Relaxed crystal structures

Ba7RuBi2 (Cmc21), relaxed in r2SCAN+rVV10:
{"group": "Cmc2_1", "cell": {"a": 12.158, "b": 19.949, "c": 7.284}, "sites": [["Ba", "4a", 0, 0.312, 0.017], ["Ba", "4a", 0, 0.1191, 0.2749], ["Ba", "4a", 0, 0.5358, 0.03], ["Ba", "8b", 0.1794, 0.9259, 0.2965], ["Ba", "8b", 0.1682, 0.7451, 0.0774], ["Bi", "8b", 0.2853, 0.0915, 0.3243], ["Ru", "4a", 0, 0.7927, 0.2748]]}

Ba7CuBi2 (Cmc21), relaxed in r2SCAN+rVV10:
{"group": "Cmc2_1", "cell": {"a": 12.368, "b": 20.235, "c": 7.38}, "sites": [["Ba", "4a", 0, 0.3219, 0.0262], ["Ba", "4a", 0, 0.1163, 0.2366], ["Ba", "4a", 0, 0.5331, 0.017], ["Ba", "8b", 0.1937, 0.929, 0.2694], ["Ba", "8b", 0.1793, 0.7433, 0.048], ["Bi", "8b", 0.2858, 0.0943, 0.301], ["Cu", "4a", 0, 0.8177, 0.3109]]}

Sr7RuBi2 (Cmc21), relaxed in r2SCAN+rVV10:
{"group": "Cmc2_1", "cell": {"a": 11.482, "b": 19.322, "c": 6.997}, "sites": [["Sr", "4a", 0, 0.3185, 0.022], ["Sr", "4a", 0, 0.1263, 0.2467], ["Sr", "4a", 0, 0.5324, 0.0309], ["Sr", "8b", 0.1783, 0.9251, 0.2812], ["Sr", "8b", 0.1769, 0.7395, 0.0672], ["Bi", "8b", 0.2844, 0.0893, 0.3163], ["Ru", "4a", 0, 0.8118, 0.3126]]}

Sr7CuBi2 (Cmc21), relaxed in r2SCAN+rVV10:
{"group": "Cmc2_1", "cell": {"a": 11.682, "b": 19.519, "c": 7.139}, "sites": [["Sr", "4a", 0, 0.3229, 0.0267], ["Sr", "4a", 0, 0.1183, 0.2334], ["Sr", "4a", 0, 0.5338, 0.026], ["Sr", "8b", 0.1864, 0.931, 0.2588], ["Sr", "8b", 0.1806, 0.7383, 0.05], ["Bi", "8b", 0.2867, 0.0919, 0.3038], ["Cu", "4a", 0, 0.816, 0.3105]]}

Ba7Cu2Bi (Cmc21), relaxed in r2SCAN+rVV10:
{"group": "Cmc2_1", "cell": {"a": 11.379, "b": 21.253, "c": 7.378}, "sites": [["Ba", "4a", 0, 0.3395, 0.026], ["Ba", "4a", 0, 0.1306, 0.2757], ["Ba", "4a", 0, 0.5378, 0.0837], ["Ba", "8b", 0.1886, 0.9436, 0.2366], ["Ba", "8b", 0.2017, 0.7153, 0.0481], ["Cu", "8b", 0.2832, 0.0901, 0.3191], ["Bi", "4a", 0, 0.8113, 0.3092]]}

Ba7Rh2Bi (Cmc21), relaxed in r2SCAN+rVV10:
{"group": "Cmc2_1", "cell": {"a": 11.149, "b": 20.34, "c": 7.235}, "sites": [["Ba", "4a", 0, 0.3428, 0.026], ["Ba", "4a", 0, 0.1283, 0.3054], ["Ba", "4a", 0, 0.5391, 0.096], ["Ba", "8b", 0.1933, 0.9496, 0.2296], ["Ba", "8b", 0.2068, 0.7096, 0.0808], ["Rh", "8b", 0.2916, 0.0953, 0.3317], ["Bi", "4a", 0, 0.8146, 0.3269]]}

Ba7NiBi2 (Cmc21), relaxed in r2SCAN+rVV10:
{"group": "Cmc2_1", "cell": {"a": 12.263, "b": 19.996, "c": 7.316}, "sites": [["Ba", "4a", 0, 0.317, 0.0211], ["Ba", "4a", 0, 0.1197, 0.2484], ["Ba", "4a", 0, 0.5336, 0.024], ["Ba", "8b", 0.1826, 0.9271, 0.2829], ["Ba", "8b", 0.1745, 0.7439, 0.0608], ["Bi", "8b", 0.2865, 0.0924, 0.3123], ["Ni", "4a", 0, 0.8128, 0.3052]]}

Ba5Sr2Cu2Bi (Cmc21), relaxed in r2SCAN+rVV10:
{"group": "Cmc2_1", "cell": {"a": 11.207, "b": 21.147, "c": 7.272}, "sites": [["Sr", "4a", 0, 0.3412, 0.03], ["Ba", "4a", 0, 0.1306, 0.2933], ["Sr", "4a", 0, 0.5384, 0.0719], ["Ba", "8b", 0.1912, 0.9425, 0.247], ["Ba", "8b", 0.199, 0.7127, 0.0602], ["Cu", "8b", 0.2888, 0.0876, 0.3244], ["Bi", "4a", 0, 0.8087, 0.3246]]}

Ba7Al2Bi (Cmc21), relaxed in r2SCAN:
{"group": "Cmc2_1", "cell": {"a": 12.088, "b": 21.665, "c": 7.522}, "sites": [["Ba", "4a", 0, 0.3372, 0.026], ["Ba", "4a", 0, 0.1351, 0.2848], ["Ba", "4a", 0, 0.5387, 0.0791], ["Ba", "8b", 0.1879, 0.9402, 0.2795], ["Ba", "8b", 0.1992, 0.7278, 0.0475], ["Al", "8b", 0.2759, 0.0967, 0.3295], ["Bi", "4a", 0, 0.8107, 0.3177]]}

Ba7Ga2Bi (Cmc21), relaxed in r2SCAN+rVV10:
{"group": "Cmc2_1", "cell": {"a": 11.627, "b": 21.547, "c": 7.392}, "sites": [["Ba", "4a", 0, 0.3406, 0.026], ["Ba", "4a", 0, 0.138, 0.2994], ["Ba", "4a", 0, 0.5369, 0.093], ["Ba", "8b", 0.1911, 0.9419, 0.274], ["Ba", "8b", 0.205, 0.7214, 0.0531], ["Ga", "8b", 0.2745, 0.0942, 0.3273], ["Bi", "4a", 0, 0.8097, 0.3207]]}

Ba7Zn2Bi (P1), relaxed in r2SCAN:
{"group": "P1", "cell": {"a": 12.299, "b": 14.056, "c": 14.1, "alpha": 65.45, "beta": 66.14, "gamma": 66.23}, "sites": [["Ba", "1a", 0, 0, 0], ["Ba", "1a", 0.0002, 0.5065, 0.4993], ["Ba", "1a", 0.0529, 0.3685, 0.1053], ["Ba", "1a", 0.0604, 0.8679, 0.6039], ["Ba", "1a", 0.1642, 0.6992, 0.9139], ["Ba", "1a", 0.1687, 0.5001, 0.7146], ["Ba", "1a", 0.1698, 0.002, 0.2192], ["Ba", "1a", 0.1771, 0.1993, 0.4165], ["Ba", "1a", 0.2869, 0.4719, 0.1817], ["Ba", "1a", 0.2882, 0.1728, 0.887], ["Ba", "1a", 0.2961, 0.6663, 0.3825], ["Ba", "1a", 0.2969, 0.9704, 0.6895], ["Ba", "1a", 0.4003, 0.7829, 0.0176], ["Ba", "1a", 0.4094, 0.2823, 0.52], ["Ba", "1a", 0.4599, 0.3889, 0.8826], ["Ba", "1a", 0.4646, 0.883, 0.3861], ["Ba", "1a", 0.6122, 0.1809, 0.1983], ["Ba", "1a", 0.6127, 0.9977, 0.018], ["Ba", "1a", 0.6144, 0.674, 0.7007], ["Ba", "1a", 0.616, 0.4927, 0.5191], ["Ba", "1a", 0.6562, 0.4818, 0.1919], ["Ba", "1a", 0.6597, 0.9825, 0.6883], ["Ba", "1a", 0.7952, 0.6978, 0.9068], ["Ba", "1a", 0.8094, 0.1956, 0.4025], ["Ba", "1a", 0.8457, 0.8732, 0.389], ["Ba", "1a", 0.8484, 0.3648, 0.8943], ["Ba", "1a", 0.8478, 0.6826, 0.2119], ["Ba", "1a", 0.8508, 0.1883, 0.7071], ["Zn", "1a", 0.546, 0.0384, 0.4719], ["Zn", "1a", 0.5492, 0.5298, 0.9802], ["Zn", "1a", 0.5502, 0.2477, 0.7004], ["Zn", "1a", 0.5498, 0.7482, 0.1933], ["Zn", "1a", 0.9103, 0.6919, 0.64], ["Zn", "1a", 0.9103, 0.9079, 0.8542], ["Zn", "1a", 0.9113, 0.1909, 0.1359], ["Zn", "1a", 0.9182, 0.4049, 0.3597], ["Bi", "1a", 0.109, 0.7445, 0.2036], ["Bi", "1a", 0.1135, 0.2482, 0.6985], ["Bi", "1a", 0.3491, 0.1892, 0.1394], ["Bi", "1a", 0.3523, 0.682, 0.6423]]}

Ba7Ag2Bi (Cmc21), relaxed in r2SCAN+rVV10:
{"group": "Cmc2_1", "cell": {"a": 11.673, "b": 21.409, "c": 7.465}, "sites": [["Ba", "4a", 0, 0.3378, 0.026], ["Ba", "4a", 0, 0.1317, 0.2633], ["Ba", "4a", 0, 0.5378, 0.0617], ["Ba", "8b", 0.185, 0.9412, 0.2402], ["Ba", "8b", 0.2003, 0.72, 0.0387], ["Ag", "8b", 0.2821, 0.0908, 0.3114], ["Bi", "4a", 0, 0.8099, 0.3039]]}

Ba7Cu2Bi (P4bm), relaxed in r2SCAN+rVV10:
{"group": "P4bm", "cell": {"a": 8.693, "c": 12.04}, "sites": [["Ba", "2a", 0, 0, 0], ["Ba", "4c", 0.1642, 0.6642, 0.1728], ["Ba", "4c", 0.3216, 0.8216, 0.4664], ["Ba", "4c", 0.1635, 0.6635, 0.7954], ["Cu", "4c", 0.3956, 0.8956, -0.021], ["Bi", "2a", 0, 0, 0.3108]]}

Ba7Cu2Bi (P3m1), relaxed in r2SCAN+rVV10:
{"group": "P3m1", "cell": {"a": 4.677, "c": 27.119}, "sites": [["Cu", "1b", "1/3", "2/3", 0], ["Cu", "1c", "2/3", "1/3", -0.0001], ["Ba", "1a", 0, 0, 0.0715], ["Ba", "1b", "1/3", "2/3", 0.216], ["Ba", "1c", "2/3", "1/3", 0.3625], ["Bi", "1b", "1/3", "2/3", 0.4373], ["Ba", "1a", 0, 0, 0.5109], ["Ba", "1b", "1/3", "2/3", 0.6538], ["Ba", "1c", "2/3", "1/3", 0.7884], ["Ba", "1a", 0, 0, 0.928]]}
